Relaxed structures: amorphous Zn51Ga19Mg17In13 oxide

A learned potential made each cell by melting and quenching, and DFT then relaxed it at 0 K.

A cell of the glass, with its volume free (Ga8In6Mg8O52Zn23), relaxed in r2SCAN+rVV10:
97
Lattice="10.6198 0 0 0 10.6198 0 0 0 10.6198" pbc="T T T"
O 5.806 1.779 0.083
Ga 8.16 3.681 0.192
Zn 10.032 8.172 0.206
O 1.389 8.77 0.238
Zn 5.34 6.162 0.333
O 8.949 9.762 0.46
Zn 5.515 0.014 0.686
Zn 2.663 1.71 0.732
Zn 9.716 0.875 0.86
O 3.544 3.353 0.934
Ga 5.384 3.249 1.187
O 6.633 7.306 1.195
O 3.563 10.515 1.156
O 3.791 7.111 1.417
Zn 1.887 7.225 1.399
O 0.979 5.54 1.464
O 1.006 1.013 1.66
O 9.257 7.309 1.838
Mg 7.81 8.839 1.821
Zn 1.827 9.867 1.857
O 8.361 3.948 2.033
Zn 5.134 8.266 2.183
O 5.491 4.893 2.289
In 7.644 5.869 2.334
O 6.165 9.872 2.273
O 9.122 1.116 2.718
O 5.981 2.375 2.799
Zn 4.028 5.898 2.98
O 1.432 8.433 3.086
Ga 0.254 1.522 3.252
Mg 7.916 2.487 3.316
Zn 0.842 4.862 3.297
Zn 5.358 0.723 3.545
In 10.037 7.836 3.717
O 8.109 8.738 3.823
O 0.578 3.106 4.024
Zn 5.713 3.99 4.043
O 4.941 7.446 4.02
O 2.55 5.633 4.142
Mg 3.146 8.366 4.184
Zn 8.734 10.525 4.326
O 7.119 5.517 4.37
O 10.262 5.91 4.515
O 4.21 10.101 4.482
Zn 6.243 9.21 4.659
O 6.973 0.477 4.777
O 10.59 0.488 4.84
O 8.462 2.86 5.284
O 5.359 3.026 5.583
Zn 10.37 2.361 5.676
In 8.641 4.915 5.67
Mg 5.992 6.629 5.663
O 10.138 8.391 5.802
Ga 2.987 5.206 5.862
O 2.333 8.395 5.915
Zn 1.021 9.81 5.858
Mg 0.57 6.795 6.166
Mg 6.88 1.698 6.272
O 2.183 3.606 6.385
O 5.7 8.445 6.462
O 2.353 0.671 6.64
In 3.755 2.244 6.601
O 4.591 5.662 6.606
In 3.911 9.705 6.635
O 5.162 0.733 7.21
O 10.072 5.283 7.162
O 7.317 5.746 7.209
Zn 9.233 9.341 7.193
O 1.966 6.018 7.259
O 8.269 0.346 7.612
O 0.086 2.399 7.61
Ga 0.947 4.286 7.68
Zn 3.625 6.83 8.04
O 0.402 9.895 7.987
Ga 1.219 0.938 8.129
O 7.021 2.687 8.055
Zn 6.476 8.818 8.102
In 5.88 4.524 8.158
Zn 8.876 2.087 8.33
O 4.361 3.003 8.506
Mg 8.85 6.328 8.486
O 8.257 8.248 8.549
O 3.287 8.683 8.521
Zn 1.287 8.36 8.82
Ga 5.676 1.525 8.872
O 4.415 5.691 9.366
O 0.052 6.974 9.405
Zn 8.093 10.201 9.446
O 1.387 4.241 9.46
O 6.075 10.165 9.457
O 2.302 0.997 9.564
Mg 3.291 4.081 9.78
O 9.103 5.022 9.995
Zn 3.096 9.843 10.022
O 8.948 2.104 10.265
Ga 0.244 5.342 10.416
O 6.427 4.339 10.482

A cell of the glass, with its volume free (Ga10In6Mg8O56Zn24), relaxed in r2SCAN+rVV10:
104
Lattice="10.8132 0 0 0 10.8132 0 0 0 10.8132" pbc="T T T"
O 4.515 5.14 0.07
O 1.92 8.933 0.325
Mg 0.793 10.58 0.423
In 6.063 3.856 0.482
Zn 9.768 4.807 0.547
O 9.716 10.186 0.601
O 0.966 1.639 0.905
Ga 2.975 1.927 0.856
O 4.911 2.2 1.023
Ga 3.907 9.832 0.992
Zn 8.173 7.496 1.178
O 2.225 6.148 1.339
In 4.436 6.752 1.334
O 5.696 10.348 1.416
O 9.918 6.558 1.455
Mg 0.885 7.596 1.479
O 6.428 7.085 1.848
O 7.735 1.401 2.089
O 2.965 0.277 2.151
Ga 8.93 10.737 2.172
O 2.635 3.056 2.347
O 9.879 3.619 2.275
O 4.01 8.513 2.375
Zn 5.762 1.153 2.507
O 6.836 4.193 2.503
O 8.145 9.071 2.644
Zn 0.497 2.081 2.754
Zn 2.513 4.855 2.826
Mg 6.083 8.982 2.81
Ga 8.245 2.982 2.912
Zn 10.209 5.336 3.147
O 0.477 8.389 3.241
O 10.114 0.574 3.434
O 4.261 5.61 3.43
Zn 6.905 6.083 3.414
Zn 2.762 9.623 3.535
Zn 9.425 7.964 3.638
Mg 3.203 1.669 3.707
Zn 5.402 4.035 4.025
O 5.102 2.173 4.079
O 1.094 5.365 4.079
O 8.732 6.099 4.157
O 5.953 7.63 4.428
O 6.118 10.404 4.536
O 1.448 2.314 4.603
Zn 1.095 7.216 4.642
O 8.057 2.881 4.747
Ga 4.232 7.009 4.696
O 2.816 8.174 4.849
O 3.189 0.051 4.983
Zn 6.787 1.38 5.034
Mg 9.944 10.383 5.1
Zn 1.143 3.984 5.463
O 6.286 5.106 5.537
O 9.073 8.606 5.475
In 7.054 8.889 5.625
Zn 1.84 1.056 5.983
In 8.327 5.116 6.011
O 8.519 0.43 6.203
O 10.157 4.075 6.239
Mg 4.719 10.81 6.191
O 3.864 6.302 6.364
Zn 1.974 9.067 6.444
O 0.579 10.49 6.4
In 9.186 2.31 6.538
O 0.804 7.42 6.577
O 6.047 1.279 6.928
Ga 5.347 5.585 7.11
Zn 9.848 7.935 7.234
O 1.726 4.327 7.32
Zn 2.19 6.24 7.271
O 5.883 9.298 7.285
O 3.211 1.306 7.416
O 7.747 3.608 7.539
O 9.2 6.128 7.743
Zn 7.359 10.727 7.749
Ga 6.12 2.77 7.938
O 4.799 4.005 7.897
Zn 3.079 3.15 8.043
Zn 10.485 0.025 8.128
Zn 10.704 4.825 8.081
O 2.9 9.293 8.145
O 6.247 6.693 8.241
O 9.248 9.425 8.283
O 9.852 1.995 8.599
Ga 2.784 0.214 8.823
Ga 6.062 8.443 9.115
Zn 7.867 6.106 9.196
O 2.224 6.549 9.177
O 1.061 0.425 9.368
Zn 8.451 3.025 9.402
O 6.801 10.252 9.537
Ga 2.792 8.2 9.644
O 6.584 2.375 9.712
Mg 0.61 2.339 9.907
O 2.599 2.917 9.97
O 0.221 4.354 9.971
O 7.673 7.802 10.142
Mg 8.555 9.532 10.055
O 4.547 8.308 10.341
O 3.733 0.339 10.386
O 8.003 4.593 10.484
In 2.38 4.923 10.462
Zn 5.789 0.743 10.579

A cell of the glass, with its volume free (Ga8In6Mg8O53Zn24), relaxed in r2SCAN+rVV10:
99
Lattice="10.693 0 0 0 10.693 0 0 0 10.693" pbc="T T T"
O 4.687 1.35 0.073
O 10.24 2.324 0.215
O 0.065 9.988 0.225
Ga 1.823 5.651 0.298
Mg 8.631 9.534 0.261
O 7.205 2.968 0.496
Ga 5.1 5.67 0.647
Zn 9.621 7.05 0.578
Zn 8.462 1.468 0.744
Zn 1.576 2.48 0.697
O 3.333 9.227 0.746
O 9.571 5.176 0.898
O 0.954 7.169 0.943
O 7.032 10.59 0.859
Ga 5.579 2.384 1.246
O 6.78 6.177 1.312
Zn 7.811 4.561 1.487
O 4.764 4.004 1.563
O 1.694 4.319 1.618
Zn 0.417 0.181 1.926
O 8.681 8.324 1.878
O 4.018 6.454 2.012
Ga 3.878 8.272 2.236
O 1.855 1.395 2.283
O 5.653 8.759 2.334
O 9.267 0.807 2.479
Mg 10.478 4.597 2.52
Ga 7.077 7.553 2.508
Zn 6.587 10.466 2.743
O 5.811 1.572 2.894
Zn 0.913 7.602 2.938
In 3.334 4.706 2.954
O 8.376 3.912 3.2
O 0.445 9.477 3.44
Zn 9.225 9.616 3.356
O 10.612 6.183 3.618
O 2.687 8.252 3.627
Zn 9.245 2.262 3.788
Ga 1.642 2.141 3.953
O 0.307 3.373 4.003
Ga 4.581 1.512 4.231
O 7.272 6.925 4.222
O 3.362 2.931 4.311
O 7.57 9.791 4.283
O 3.805 10.571 4.432
Ga 2.033 9.881 4.52
In 7.534 4.973 4.75
O 2.773 5.634 4.696
O 1.288 0.815 5.16
In 0.415 5.232 5.34
Mg 3.333 7.391 5.366
Zn 7.448 0.528 5.626
O 8.908 1.705 5.6
Zn 7.111 8.331 5.655
O 5.583 1.253 5.788
O 5.698 4.585 5.789
O 5.12 8.121 5.83
Zn 3.41 4.348 6.044
O 9.121 4.688 6.012
O 2.456 9.032 6.188
Mg 10.506 0.891 6.385
In 4.51 10.003 6.457
Zn 5.607 6.379 6.745
Zn 5.659 2.912 6.827
O 1.599 4.389 6.796
O 0.138 6.86 6.911
O 7.344 9.857 7.051
Zn 8.914 3.096 7.201
O 7.38 6.953 7.258
O 3.746 6.232 7.409
Mg 0.998 8.591 7.376
Zn 9.117 6.076 7.504
O 10.506 10.059 7.645
O 10.571 2.224 7.807
O 3.888 3.135 7.847
O 7.092 2.458 7.997
Zn 1.562 6.031 8.03
Zn 8.803 9.252 8.195
Mg 1.518 3.176 8.268
O 4.855 0.048 8.393
Zn 6.888 0.567 8.428
O 8.801 4.588 8.723
Zn 4.245 4.792 8.74
O 1.934 7.897 8.938
Mg 3.807 1.559 9.09
Zn 3.802 7.564 9.067
Zn 6.992 7.045 9.258
In 10.633 0.805 9.373
Mg 7.196 3.785 9.395
O 8.535 0.257 9.5
O 1.129 4.764 9.505
O 1.951 1.752 9.601
O 5.958 5.253 9.6
O 8.703 7.938 9.707
O 5.46 8.127 9.738
Zn 10.038 4.066 10.054
O 3.512 5.823 10.24
Zn 1.586 8.801 10.649
In 5.184 9.977 10.663

A cell of the glass, with its volume free (Ga10In6Mg8O56Zn24), relaxed in r2SCAN+rVV10:
104
Lattice="10.8722 0 0 0 10.8722 0 0 0 10.8722" pbc="T T T"
Mg 3.98 1.11 0.081
Zn 6.474 10.865 0.142
O 7.729 7.444 0.183
O 4.837 6.93 0.338
O 2.28 2.074 0.377
O 6.523 4.184 0.461
O 9.516 4.884 0.503
Mg 0.778 0.875 0.641
O 9.9 1.63 0.825
O 5.642 1.493 1.184
In 0.439 5.639 1.177
Zn 4.845 8.827 1.186
In 7.746 5.641 1.276
O 2.363 6.193 1.373
Zn 2.181 8.242 1.575
O 9.176 9.506 1.662
Ga 5.582 3.223 1.832
Zn 9.612 3.177 1.752
O 4.081 4.194 1.796
O 6.455 9.765 1.781
Mg 2.486 3.205 2.004
O 1.183 10.318 2.04
Mg 4.21 6.14 2.069
O 0.592 3.876 2.46
O 0.37 7.546 2.489
O 3.774 8.216 2.676
Zn 7.731 8.738 2.708
Ga 10.627 9.304 2.675
Zn 6.391 0.474 2.95
O 8.438 4.161 2.979
O 7.489 6.788 2.996
O 2.981 1.665 3.099
Ga 1.749 0.445 3.559
O 5.901 2.827 3.664
O 8.126 0.944 3.855
O 4.983 5.877 3.873
O 0.279 1.457 4.107
Zn 7.933 2.79 4.319
Ga 0.646 3.338 4.26
Zn 8.584 5.591 4.279
Zn 0.685 7.16 4.337
O 5.086 10.732 4.298
Mg 3.83 9.097 4.404
Zn 4.285 1.605 4.5
Ga 6.256 7.181 4.496
O 10.271 9.605 4.492
O 7.424 8.784 4.639
O 2.29 3.993 4.744
Zn 3.223 5.7 4.741
Ga 9.638 0.512 4.802
O 2.292 10.197 4.864
O 9.939 6.618 5.169
In 5.612 4.17 5.299
O 2.302 7.365 5.289
O 10.199 3.605 5.51
O 5.096 8.197 5.64
Zn 9.068 8.384 5.643
O 7.035 5.927 5.698
Zn 6.257 10.02 5.65
O 7.389 3.318 6.145
O 4.363 2.473 6.241
Zn 1.434 9.502 6.329
O 4.212 5.205 6.451
Zn 10.533 5.224 6.51
O 9.468 0.896 6.57
Mg 2.761 3.774 6.736
Zn 10.63 2.357 7.145
Ga 1.972 6.903 7.129
O 6.456 0.369 7.193
O 1.431 5.213 7.172
Zn 7.71 4.883 7.34
In 5.197 6.866 7.283
Mg 7.901 1.903 7.449
O 0.527 8.102 7.394
O 8.494 8.584 7.422
Ga 5.12 1.644 7.743
O 1.55 2.584 7.823
O 2.448 9.926 7.965
O 9.383 5.471 8.077
Zn 7.209 9.71 8.235
O 3.337 7.233 8.311
Zn 9.56 7.345 8.347
Zn 2.061 0.863 8.437
O 5.707 8.495 8.57
O 6.376 2.689 8.659
O 9.379 2.652 8.696
O 6.376 5.624 8.654
O 3.862 1.388 9.014
Mg 3.878 9.113 9.17
In 0.907 9.135 9.294
Zn 10.117 4.309 9.509
O 3.871 4.372 9.509
Ga 5.697 4.121 9.608
O 0.45 0.235 9.678
Zn 2.213 3.28 9.685
Zn 9.472 1.126 9.902
Zn 6.241 7.213 9.93
O 8.066 10.423 9.948
O 1.085 4.894 10.118
O 10.219 8.033 10.063
In 3.012 6.187 10.197
O 2.381 8.359 10.51
O 4.627 10.162 10.658
Ga 8.812 8.91 10.841

A cell of the glass, with its volume free (Ga8In6Mg8O53Zn24), relaxed in r2SCAN+rVV10:
99
Lattice="10.6418 0 0 0 10.6418 0 0 0 10.6418" pbc="T T T"
O 9.267 2.331 0.006
Mg 2.831 4.802 0.287
Zn 8.196 4.021 0.356
O 7.032 9.08 0.427
O 6.624 1.234 0.549
Zn 2.154 2.063 0.533
O 4.057 9.604 0.456
O 6.416 4.486 0.735
O 10.115 10.348 0.673
Zn 6.092 6.517 0.943
O 9.795 7.392 0.924
Ga 5.7 10.192 0.98
O 3.673 3.122 1.058
In 3.034 7.849 1.097
Ga 9.975 1.348 1.492
Ga 0.212 8.871 1.533
O 1.704 5.644 1.703
Mg 8.22 8.332 1.708
In 10.284 5.597 1.82
O 1.022 1.713 2.009
O 4.485 6.717 2.126
O 8.918 4.113 2.211
Zn 7.135 1.37 2.539
O 7.391 6.74 2.467
O 1.781 8.715 2.468
Zn 4.367 2.932 2.778
Zn 7.026 4.742 2.761
O 5.795 10.555 2.799
O 9.531 9.109 2.961
O 9.017 1.279 3.09
O 6.282 2.98 3.181
Zn 1.674 5.039 3.701
Zn 1.702 1.634 3.788
Zn 9.604 3.107 3.779
Ga 4.282 5.965 3.83
O 3.523 4.287 3.944
O 10.429 5.805 3.937
O 3.636 1.574 4.011
Zn 10.005 7.622 4.099
Ga 4.749 0.069 4.343
O 0.798 3.372 4.282
Zn 6.965 7.365 4.292
Mg 2.203 8.48 4.353
Mg 10.027 10.419 4.439
O 5.974 5.653 4.56
O 2.836 6.697 4.805
Mg 6.581 2.747 5.047
O 5.926 8.735 5.072
O 0.522 8.766 5.179
O 3.451 9.684 5.234
O 8.391 3.505 5.277
O 0.756 0.937 5.374
O 6.064 0.878 5.474
Mg 3.538 3.003 5.529
Zn 8.698 5.397 5.49
O 8.604 7.277 5.485
Zn 7.14 9.918 6.01
O 8.948 10.172 6.04
Zn 0.673 2.867 6.147
O 5.294 3.308 6.383
Zn 5.741 5.169 6.495
Zn 2.247 5.948 6.571
Zn 2.065 10.581 6.602
O 2.222 4.02 6.736
In 4.651 8.595 6.731
O 3.271 1.501 6.922
In 10.027 8.331 6.884
O 7.571 5.14 7.238
O 4.413 6.511 7.229
Zn 9.713 0.716 7.333
Zn 8.247 3.324 7.31
In 5.418 1.339 7.509
O 10.072 2.626 7.64
O 0.876 6.844 7.717
O 6.125 9.809 7.793
O 0.483 9.975 7.784
O 3.184 9.3 8.012
O 7.159 2.219 8.442
In 2.929 2.925 8.462
O 8.882 7.774 8.574
Zn 2.168 7.869 8.738
Zn 7.919 6.071 8.843
Ga 4.702 6.086 9.035
O 8.849 10.557 9.027
Mg 7.435 9.003 9.136
O 4.324 4.33 9.304
O 4.455 1.58 9.37
Mg 10.44 3.466 9.38
Zn 3.416 10.542 9.515
O 6.27 6.841 9.636
Zn 10.357 7.004 9.648
Ga 0.312 10.242 9.618
O 1.695 0.856 9.732
Ga 7.912 1.255 9.824
O 1.601 3.649 9.907
O 9.431 5.113 9.872
O 3.211 6.677 10.017
O 1.089 8.559 10.286
Zn 5.307 3.006 10.549

A cell of the glass, with its volume free (Ga9In7Mg8O56Zn24), relaxed in r2SCAN+rVV10:
104
Lattice="10.752 0 0 0 10.752 0 0 0 10.752" pbc="T T T"
O 4.901 5.296 0.098
O 2.324 10.234 0.27
O 4.151 2.176 0.416
Zn 8.342 3.065 0.428
Zn 0.566 6.636 0.433
O 10.342 2.988 0.591
O 7.248 7.392 0.587
Zn 8.949 8.681 0.615
O 2.463 7.215 0.743
Ga 3.473 8.888 1.084
O 10.193 10.734 1.052
Mg 5.592 0.896 1.323
O 2.227 4.177 1.263
Mg 8.208 5.771 1.36
O 5.214 9.561 1.746
O 7.264 4.036 1.769
Zn 5.45 4.799 1.837
O 10.133 5.76 1.81
O 7.638 1.36 1.924
Zn 2.799 5.901 2.132
Zn 3.31 2.568 2.189
In 1.147 10.589 2.295
Ga 8.882 0.107 2.428
In 0.468 3.701 2.394
O 8.286 9.115 2.445
In 6.377 8.071 2.689
O 4.605 6.502 2.789
O 2.672 9.332 2.8
O 1.542 1.871 2.943
O 4.6 1.255 3.003
O 7.435 6.334 3.105
In 7.745 2.877 3.385
O 4.509 3.884 3.382
O 1.391 5.442 3.538
Ga 10.488 6.364 3.542
Zn 4.264 10.19 3.572
O 10.234 0.063 3.753
O 9.798 3.135 3.908
O 10.622 8.077 4.017
Ga 4.718 5.454 4.317
O 5.375 8.749 4.455
Zn 0.364 1.629 4.622
Zn 4.935 2.272 4.655
Mg 9.112 9.233 4.686
Ga 7.683 6.122 4.882
O 7.646 10.539 4.868
O 9.468 5.524 4.967
O 6.831 2.695 5.152
Zn 1.791 5.454 5.427
O 6.13 5.411 5.535
O 4.718 0.434 5.621
Zn 0.999 8.494 5.553
O 3.628 6.013 5.729
O 7.919 7.758 5.678
Mg 4.211 7.908 5.826
Ga 6.182 9.938 5.777
Ga 9.845 3.78 5.908
O 2.725 9.111 5.875
Zn 7.976 1.34 5.983
O 0.95 3.857 6.068
O 1.61 1.092 6.224
O 9.781 1.866 6.289
Ga 3.091 0.035 6.418
O 4.042 2.971 6.409
O 0.815 6.727 6.528
Zn 9.678 7.13 6.524
O 10.125 9.275 6.498
Mg 10.717 0.294 7.008
O 5.482 8.803 7.126
In 4.882 4.777 7.226
O 6.859 0.59 7.418
In 2.163 2.889 7.399
O 8.886 4.387 7.367
Zn 5.185 1.621 7.529
Zn 6.932 7.514 7.488
O 3.678 0.33 8.203
Zn 1.666 6.273 8.178
O 8.708 7.2 8.233
O 5.577 6.376 8.367
O 5.768 3.258 8.547
Zn 7.675 3.488 8.506
O 3.093 4.645 8.587
Zn 9.577 8.925 8.61
Zn 4.178 9.139 8.565
O 2.569 7.887 8.716
O 0.178 10.46 8.831
Zn 9.46 5.543 8.921
Ga 7.339 0.471 9.205
O 1.578 2.211 9.325
O 8.5 1.904 9.538
O 0.523 5.466 9.553
Mg 1.342 9.092 9.727
O 8.104 9.623 9.717
Mg 3.769 6.657 9.894
Zn 3.184 0.951 10.043
Mg 4.41 3.667 9.969
Zn 6.54 6.075 10.013
In 10.503 1.238 10.143
O 8.091 4.842 10.145
O 5.87 0.291 10.238
Zn 1.307 3.885 10.311
O 4.578 8.389 10.3
O 10.497 8.16 10.383
Zn 6.31 9.115 10.652
